Relaxed structures from a DFT study of the aqueous half-reaction [Ru(C6H4O2)(H2O)4]⁺ + e⁻ ⇌ [Ru(C6H4O2)(H2O)4]; ligand, in any protonation state: catecholate

They can include metastable forms and fragments. Learned potentials proposed many of the starting structures.

A dissolved species (6 C, 12 H, 6 O and 1 Ru atoms, singlet), relaxed in B3LYP-D4 in a continuum of water:
25
pbc="F F F"
Ru 0.852 0.611 1.126
O -0.861 -0.524 0.944
C -1.14 -0.745 -0.35
C -2.253 -1.494 -0.764
C -2.518 -1.708 -2.127
C -1.665 -1.169 -3.095
C -0.546 -0.417 -2.7
C -0.265 -0.193 -1.342
O 0.797 0.52 -0.934
H -2.914 -1.911 0.003
H -3.392 -2.295 -2.424
H -1.862 -1.33 -4.159
H 0.13 0.01 -3.448
O 0.815 0.707 3.333
O 1.968 -1.23 1.205
O -0.276 2.443 1.016
O 2.694 1.818 1.289
H 2.481 -1.376 0.393
H -0.486 2.646 0.088
H 0.684 -0.157 3.757
H 2.534 2.767 1.161
H 1.65 1.039 3.704
H -1.14 2.377 1.456
H 3.368 1.591 0.628
H 1.347 -1.978 1.241

A dissolved species (6 C, 14 H, 7 O and 1 Ru atoms, singlet), relaxed in B3LYP-D4 in a continuum of water:
28
pbc="F F F"
Ru -1.377 -1.047 0.401
O 0.553 -0.36 0.651
C 1.285 0.578 0.046
C 2.582 0.828 0.551
C 3.443 1.78 -0.004
C 3.023 2.53 -1.106
C 1.742 2.305 -1.628
C 0.856 1.354 -1.09
O -0.364 1.195 -1.647
H 2.903 0.235 1.414
H 4.437 1.931 0.428
H 3.677 3.28 -1.558
H 1.392 2.88 -2.491
O -2.168 0.909 0.067
O -1.147 -1.182 -1.718
O -1.591 -0.795 2.536
O -0.509 -3.009 0.645
O -3.401 -1.884 0.27
H -1.458 1.206 -0.631
H 0.442 -2.906 0.824
H -0.747 -0.232 -1.852
H -0.734 -0.55 2.926
H -4.081 -1.193 0.219
H -0.453 -1.812 -1.97
H -0.854 -3.51 1.402
H -3.534 -2.419 -0.53
H -2.056 1.486 0.838
H -1.863 -1.598 3.009

A dissolved species (6 C, 14 H, 7 O and 1 Ru atoms, singlet), relaxed in B3LYP-D4 in a continuum of water:
28
pbc="F F F"
Ru 0.924 0.631 -1.235
O -1.051 0.067 -0.843
C -1.321 -0.403 0.376
C -2.056 0.359 1.308
C -2.383 -0.135 2.576
C -1.964 -1.415 2.951
C -1.217 -2.187 2.052
C -0.886 -1.705 0.779
O -0.192 -2.511 -0.069
H -2.379 1.357 0.999
H -2.964 0.482 3.267
H -2.211 -1.816 3.938
H -0.878 -3.19 2.328
O 1.607 0.419 0.808
O 0.307 2.685 -0.747
O 1.395 -1.354 -1.673
O 2.96 1.259 -1.776
O 0.301 0.828 -3.285
H 0.415 -1.998 -0.739
H 1.687 1.273 1.263
H 0.977 -0.09 1.349
H 0.391 3.318 -1.479
H -0.64 2.685 -0.526
H 2.283 -1.573 -1.357
H 3.499 0.506 -2.072
H 3.459 1.641 -1.036
H 0.606 0.062 -3.8
H -0.668 0.804 -3.36

A dissolved species (6 C, 12 H, 6 O and 1 Ru atoms, singlet), relaxed in B3LYP-D4 in a continuum of water:
25
pbc="F F F"
Ru 0.584 1.189 0.724
O -0.789 0.714 -0.741
C -0.815 -0.613 -0.947
C -1.662 -1.212 -1.892
C -1.666 -2.604 -2.084
C -0.815 -3.414 -1.326
C 0.04 -2.832 -0.376
C 0.059 -1.443 -0.17
O 0.865 -0.858 0.729
H -2.324 -0.568 -2.48
H -2.336 -3.047 -2.827
H -0.811 -4.498 -1.468
H 0.711 -3.455 0.224
O -0.935 0.953 2.239
O 0.262 3.372 0.692
O 2.089 1.367 -0.805
O 2.104 1.615 2.27
H 1.962 1.122 3.095
H 1.674 1.314 -1.684
H -1.724 0.516 1.875
H -0.676 3.623 0.67
H 2.706 0.616 -0.781
H 2.111 2.548 2.539
H 0.651 3.807 -0.083
H -1.263 1.789 2.608

A dissolved species with 12 outer waters (6 C, 36 H, 18 O and 1 Ru atoms, singlet), relaxed in B3LYP-D4 in a continuum of water:
61
pbc="F F F"
Ru -0.206 0.315 -0.129
O -1.355 -0.293 -1.774
C -1.44 -1.643 -1.821
C -2.172 -2.305 -2.816
C -2.235 -3.706 -2.847
C -1.559 -4.456 -1.88
C -0.82 -3.805 -0.881
C -0.752 -2.405 -0.836
O -0.039 -1.756 0.111
H -2.691 -1.707 -3.57
H -2.812 -4.205 -3.63
H -1.601 -5.548 -1.898
H -0.281 -4.379 -0.122
O -2.005 0.32 1.059
O -0.523 2.465 -0.447
O 1.591 0.284 -1.346
O 1.103 0.794 1.549
H 0.835 0.393 2.418
H 1.333 0.301 -2.297
H -2.597 1.02 0.702
H -1.492 2.643 -0.418
H 2.066 -0.57 -1.183
H 1.195 1.766 1.685
H -0.191 2.783 -1.33
H -1.86 0.582 2.004
O 2.885 2.72 -1.015
H 2.493 3.093 -0.201
H 2.528 1.805 -1.054
O 1.288 3.476 1.263
H 0.492 3.335 0.692
H 1.088 4.223 1.845
O -1.666 1.081 3.66
H -0.836 0.602 3.889
H -1.428 2.02 3.683
O -0.358 -2.672 2.552
H -0.226 -2.362 1.604
H 0.171 -3.479 2.633
O 3.249 -0.846 4.336
H 3.664 -0.137 4.85
H 3.493 -0.662 3.397
O 0.667 3.224 -2.741
H 1.533 3.152 -2.283
H 0.564 2.371 -3.219
O 2.568 -2.07 -0.411
H 3.036 -1.617 0.322
H 1.616 -2.086 -0.122
O 0.549 -0.498 3.856
H 1.482 -0.625 4.151
H 0.261 -1.36 3.452
O 3.568 -0.388 1.627
H 2.729 0.129 1.524
H 4.274 0.2 1.32
O -3.231 2.42 -0.244
H -3.497 1.993 -1.103
H -3.91 3.075 -0.025
O -3.508 1.041 -2.516
H -2.707 0.49 -2.263
H -4.248 0.417 -2.542
O 0.219 0.642 -3.665
H -0.488 0.263 -3.064
H 0.193 0.138 -4.491
